Relaxed structures: Fm-3m Pt(111) on Cmcm FeAl6(111)

22 cells of Pt(111) on 3 of FeAl6(111), with [1-43] along [11-2]; the film is strained by +0.0% and −1.7% in the plane and +1.3% along its normal. The learned potential PET-MAD placed the film on the substrate, for up to three pairs of terminations. DFT then relaxed up to 6 Å on each side of the interface, with the rest of the substrate held and the rest of the film rigid, and the same atoms of each slab alone.

The interface (Al108Fe18Pt132), relaxed in r2SCAN+rVV10:
258
Lattice="0.6899 9.9193 0 -14.6296 0 0 0 0 38.4" pbc="T T F"
Al -13.296 6.612 6.896
Al -8.42 6.612 6.896
Al -3.543 6.612 6.896
Al -9.817 9.162 6.896
Al -4.941 9.162 6.896
Al -0.064 9.162 6.896
Al -9.913 2.34 7.093
Al -5.037 2.34 7.093
Al -0.16 2.34 7.093
Al -12.36 1.241 7.246
Al -7.483 1.241 7.246
Al -2.607 1.241 7.246
Al -12.243 3.994 7.176
Al -7.367 3.994 7.176
Al -2.49 3.994 7.176
Fe -12.326 8.796 7.512
Fe -7.45 8.796 7.512
Fe -2.573 8.796 7.512
Al -10.95 6.941 8.011
Al -6.074 6.941 8.011
Al -1.197 6.941 8.011
Al -9.789 4.702 8.301
Al -4.913 4.702 8.301
Al -0.036 4.702 8.301
Al -14.082 0.469 9.073
Al -9.205 0.469 9.073
Al -4.329 0.469 9.073
Fe -13.438 2.861 9.17
Fe -8.562 2.861 9.17
Fe -3.685 2.861 9.17
Al -10.987 9.232 9.364
Al -6.111 9.232 9.364
Al -1.234 9.232 9.364
Al -13.355 7.646 9.468
Al -8.478 7.646 9.468
Al -3.602 7.646 9.468
Al -11.03 2.459 9.679
Al -6.153 2.459 9.679
Al -1.276 2.459 9.679
Al -12.225 5.072 9.663
Al -7.348 5.072 9.663
Al -2.472 5.072 9.663
Al -10.58 6.861 10.986
Al -5.704 6.861 10.986
Al -0.827 6.861 10.986
Al -14.259 4.29 11.058
Al -9.382 4.29 11.058
Al -4.506 4.29 11.058
Al -13.012 1.732 11.344
Al -8.135 1.732 11.344
Al -3.259 1.732 11.344
Al -10.524 0.157 11.436
Al -5.648 0.157 11.436
Al -0.771 0.157 11.436
Fe -13.081 6.49 11.629
Fe -8.205 6.49 11.629
Fe -3.328 6.49 11.629
Al -12.266 8.899 11.754
Al -7.389 8.899 11.754
Al -2.513 8.899 11.754
Al -11.773 4.615 12.293
Al -6.897 4.615 12.293
Al -2.02 4.615 12.293
Al -10.54 2.433 12.705
Al -5.663 2.433 12.705
Al -0.787 2.433 12.705
Al -9.332 8.077 13.312
Al -4.444 8.075 13.295
Al 0.42 8.075 13.309
Fe -14.103 0.547 13.423
Fe -4.34 0.54 13.403
Fe -9.219 0.551 13.397
Al -9.304 5.329 13.628
Al -4.389 5.321 13.64
Al -11.772 6.889 13.601
Al -6.879 6.889 13.57
Al -1.997 6.886 13.609
Al -14.162 5.318 13.674
Al -8.122 2.808 13.78
Al -3.22 2.797 13.821
Al -12.979 2.799 13.85
Al -11.729 0.178 14.083
Al -6.849 0.184 14.055
Al -1.977 0.176 14.075
Al -6.403 4.519 15.196
Al -5.206 1.932 15.281
Al -0.345 1.942 15.333
Al -10.122 1.98 15.28
Al -1.546 4.533 15.318
Al -11.3 4.558 15.317
Al -10.633 7.678 15.733
Al -5.744 7.724 15.663
Al -0.864 7.762 15.74
Al -13.107 9.315 15.709
Al -8.205 9.315 15.684
Al -3.35 9.308 15.728
Fe -8.884 4.125 15.75
Fe -4.025 4.102 15.795
Fe -13.789 4.128 15.868
Al -8.21 6.522 15.897
Al -13.107 6.519 16.008
Al -3.359 6.492 15.952
Al -7.662 2.099 16.197
Al -12.571 2.118 16.316
Al -2.782 2.101 16.284
Al -11.126 0.083 17.052
Al -6.356 0.094 17.121
Al -1.471 0.102 17.309
Fe -4.462 8.033 17.575
Fe -9.268 8.053 17.614
Al -7.383 4.423 17.698
Fe 0.489 8.05 17.677
Al -9.784 5.649 17.778
Al -0.181 5.602 17.829
Al -4.849 2.773 17.853
Al -9.57 2.918 17.855
Al -12.398 4.408 17.923
Al -2.61 4.377 17.872
Al -4.921 5.597 17.869
Al -0.017 2.847 17.98
Al -6.907 7.535 18.056
Al -2.118 7.55 18.094
Al -11.758 7.73 18.218
Al -13.56 0.284 18.296
Pt -11.748 1.972 18.548
Pt -7.242 1.996 18.554
Al -8.829 0.08 18.659
Pt -2.501 1.955 18.655
Al -3.377 9.918 18.674
Pt -13.043 6.115 19.641
Pt -5.753 9.464 19.627
Pt -5.892 4.057 19.677
Pt -10.609 4.235 19.674
Pt -1.175 9.307 19.721
Pt -10.484 9.498 19.664
Pt -8.177 5.342 19.792
Pt -1.137 4.004 19.869
Pt -3.479 5.227 20.013
Pt -0.995 6.628 20.017
Pt -5.799 6.682 20.047
Pt -10.432 6.832 20.032
Pt -0.146 1.411 20.072
Pt -3.484 7.944 20.137
Pt -8.11 8.086 20.121
Pt -13.195 8.712 20.125
Pt -4.786 1.732 20.205
Pt -9.504 1.844 20.191
Pt -13.156 3.519 20.197
Pt -8.19 0.206 21.933
Pt -4.013 3.632 22.194
Pt -0.849 0.088 22.32
Pt -10.823 1.017 22.304
Pt -3.436 0.974 22.311
Pt -1.407 2.786 22.295
Pt -11.275 3.724 22.297
Pt -6.576 4.673 22.27
Pt -1.864 5.481 22.335
Pt -9.189 5.563 22.345
Pt -11.766 6.426 22.312
Pt 0.331 7.33 22.327
Pt -4.902 9.204 22.274
Pt -13.383 1.926 22.378
Pt -6.17 1.957 22.377
Pt -8.656 2.91 22.387
Pt -13.923 4.664 22.402
Pt -4.406 6.443 22.41
Pt -7.008 7.395 22.435
Pt -2.244 8.231 22.417
Pt -9.64 8.283 22.366
Pt -12.155 9.171 22.43
Pt -6.636 0.436 24.599
Pt -9.195 1.335 24.594
Pt -1.913 1.342 24.622
Pt -4.507 2.25 24.617
Pt -11.809 2.259 24.64
Pt -2.414 4.037 24.598
Pt -9.716 4.06 24.646
Pt -4.987 4.932 24.616
Pt -12.304 4.954 24.636
Pt -0.277 5.863 24.647
Pt -8.033 8.597 24.622
Pt -3.348 9.468 24.643
Pt -13.937 0.458 24.663
Pt -7.105 3.168 24.654
Pt 0.184 3.153 24.663
Pt -7.58 5.859 24.65
Pt -2.851 6.748 24.667
Pt -10.173 6.778 24.655
Pt -12.764 7.654 24.651
Pt -5.437 7.663 24.66
Pt -0.719 8.571 24.655
Pt -10.623 9.49 24.669
Pt -12.343 0.764 26.915
Pt -5.028 0.764 26.915
Pt -7.625 1.666 26.915
Pt -0.311 1.666 26.915
Pt -10.223 2.567 26.915
Pt -2.908 2.567 26.915
Pt -12.82 3.469 26.915
Pt -5.505 3.469 26.915
Pt -8.102 4.371 26.915
Pt -0.787 4.371 26.915
Pt -10.7 5.273 26.915
Pt -3.385 5.273 26.915
Pt -13.297 6.175 26.915
Pt -5.982 6.175 26.915
Pt -8.579 7.076 26.915
Pt -1.264 7.076 26.915
Pt -11.176 7.978 26.915
Pt -3.862 7.978 26.915
Pt -13.774 8.88 26.915
Pt -6.459 8.88 26.915
Pt -9.056 9.781 26.915
Pt -1.741 9.781 26.915
Pt -8.177 0.164 29.193
Pt -0.863 0.164 29.193
Pt -10.775 1.066 29.193
Pt -3.46 1.066 29.193
Pt -13.372 1.968 29.193
Pt -6.057 1.968 29.193
Pt -8.654 2.869 29.193
Pt -1.339 2.869 29.193
Pt -11.251 3.771 29.193
Pt -3.937 3.771 29.193
Pt -13.849 4.673 29.193
Pt -6.534 4.673 29.193
Pt -9.131 5.575 29.193
Pt -1.816 5.575 29.193
Pt -11.728 6.476 29.193
Pt -4.413 6.476 29.193
Pt -7.011 7.378 29.193
Pt 0.304 7.378 29.193
Pt -9.608 8.28 29.193
Pt -2.293 8.28 29.193
Pt -12.205 9.182 29.193
Pt -4.89 9.182 29.193
Pt -13.923 0.463 31.51
Pt -6.608 0.463 31.51
Pt -9.205 1.365 31.51
Pt -1.89 1.365 31.51
Pt -11.802 2.266 31.51
Pt -4.487 2.266 31.51
Pt -14.4 3.168 31.51
Pt -7.085 3.168 31.51
Pt -9.682 4.07 31.51
Pt -2.367 4.07 31.51
Pt -12.279 4.972 31.51
Pt -4.964 4.972 31.51
Pt -7.562 5.873 31.51
Pt -0.247 5.873 31.51
Pt -10.159 6.775 31.51
Pt -2.844 6.775 31.51
Pt -12.756 7.677 31.51
Pt -5.441 7.677 31.51
Pt -8.038 8.579 31.51
Pt -0.724 8.579 31.51
Pt -10.636 9.48 31.51
Pt -3.321 9.48 31.51

The strained slab of Fm-3m Pt(111) alone (Pt132), relaxed in r2SCAN+rVV10:
132
Lattice="0.6899 9.9193 0 -14.6296 0 0 0 0 25.6" pbc="T T F"
Pt -12.355 0.767 7.069
Pt -5.042 0.765 7.072
Pt -7.639 1.667 7.071
Pt -0.322 1.668 7.068
Pt -10.236 2.571 7.068
Pt -2.916 2.57 7.069
Pt -12.832 3.472 7.068
Pt -5.516 3.472 7.071
Pt -8.114 4.374 7.069
Pt -0.799 4.374 7.067
Pt -10.711 5.277 7.069
Pt -3.396 5.277 7.069
Pt -13.309 6.178 7.068
Pt -5.994 6.177 7.069
Pt -8.59 7.079 7.068
Pt -1.277 7.079 7.069
Pt -11.187 7.982 7.068
Pt -3.874 7.981 7.069
Pt -13.786 8.882 7.069
Pt -6.471 8.882 7.071
Pt -9.068 9.786 7.069
Pt -1.754 9.784 7.07
Pt -8.2 0.16 9.386
Pt -0.884 0.161 9.386
Pt -10.796 1.062 9.386
Pt -3.482 1.063 9.386
Pt -13.393 1.964 9.386
Pt -6.079 1.964 9.386
Pt -8.677 2.866 9.386
Pt -1.361 2.866 9.386
Pt -11.274 3.768 9.386
Pt -3.958 3.768 9.386
Pt -13.87 4.67 9.385
Pt -6.556 4.669 9.387
Pt -9.153 5.571 9.386
Pt -1.838 5.572 9.386
Pt -11.75 6.474 9.385
Pt -4.435 6.473 9.387
Pt -7.033 7.375 9.387
Pt 0.282 7.375 9.386
Pt -9.63 8.276 9.386
Pt -2.315 8.277 9.386
Pt -12.227 9.179 9.386
Pt -4.912 9.178 9.387
Pt -13.956 0.461 11.662
Pt -6.641 0.461 11.662
Pt -9.238 1.362 11.662
Pt -1.923 1.363 11.663
Pt -11.835 2.264 11.662
Pt -4.521 2.264 11.662
Pt -7.118 3.166 11.662
Pt 0.197 3.167 11.663
Pt -9.715 4.067 11.662
Pt -2.4 4.068 11.663
Pt -12.312 4.97 11.663
Pt -4.998 4.97 11.663
Pt -7.595 5.871 11.663
Pt -0.279 5.872 11.662
Pt -10.192 6.773 11.662
Pt -2.877 6.774 11.663
Pt -12.789 7.675 11.662
Pt -5.474 7.675 11.663
Pt -8.072 8.576 11.663
Pt -0.756 8.577 11.662
Pt -10.669 9.478 11.663
Pt -3.354 9.479 11.663
Pt -12.39 0.764 13.938
Pt -5.075 0.764 13.938
Pt -7.672 1.666 13.938
Pt -0.358 1.666 13.938
Pt -10.27 2.567 13.938
Pt -2.955 2.567 13.938
Pt -12.867 3.469 13.938
Pt -5.552 3.469 13.938
Pt -8.149 4.371 13.938
Pt -0.834 4.371 13.938
Pt -10.746 5.273 13.938
Pt -3.432 5.273 13.938
Pt -13.344 6.175 13.938
Pt -6.029 6.175 13.938
Pt -8.626 7.076 13.938
Pt -1.311 7.076 13.938
Pt -11.223 7.978 13.938
Pt -3.908 7.978 13.938
Pt -13.82 8.88 13.938
Pt -6.506 8.88 13.938
Pt -9.103 9.781 13.938
Pt -1.788 9.781 13.938
Pt -8.224 0.164 16.216
Pt -0.909 0.164 16.216
Pt -10.821 1.066 16.216
Pt -3.507 1.066 16.216
Pt -13.419 1.968 16.216
Pt -6.104 1.968 16.216
Pt -8.701 2.869 16.216
Pt -1.386 2.869 16.216
Pt -11.298 3.771 16.216
Pt -3.983 3.771 16.216
Pt -13.895 4.673 16.216
Pt -6.581 4.673 16.216
Pt -9.178 5.575 16.216
Pt -1.863 5.575 16.216
Pt -11.775 6.476 16.216
Pt -4.46 6.476 16.216
Pt -7.058 7.378 16.216
Pt 0.257 7.378 16.216
Pt -9.655 8.28 16.216
Pt -2.34 8.28 16.216
Pt -12.252 9.182 16.216
Pt -4.937 9.182 16.216
Pt -13.97 0.463 18.533
Pt -6.655 0.463 18.533
Pt -9.252 1.365 18.533
Pt -1.937 1.365 18.533
Pt -11.849 2.266 18.533
Pt -4.534 2.266 18.533
Pt -7.132 3.168 18.533
Pt 0.183 3.168 18.533
Pt -9.729 4.07 18.533
Pt -2.414 4.07 18.533
Pt -12.326 4.972 18.533
Pt -5.011 4.972 18.533
Pt -7.608 5.873 18.533
Pt -0.294 5.873 18.533
Pt -10.206 6.775 18.533
Pt -2.891 6.775 18.533
Pt -12.803 7.677 18.533
Pt -5.488 7.677 18.533
Pt -8.085 8.579 18.533
Pt -0.77 8.579 18.533
Pt -10.682 9.48 18.533
Pt -3.368 9.48 18.533
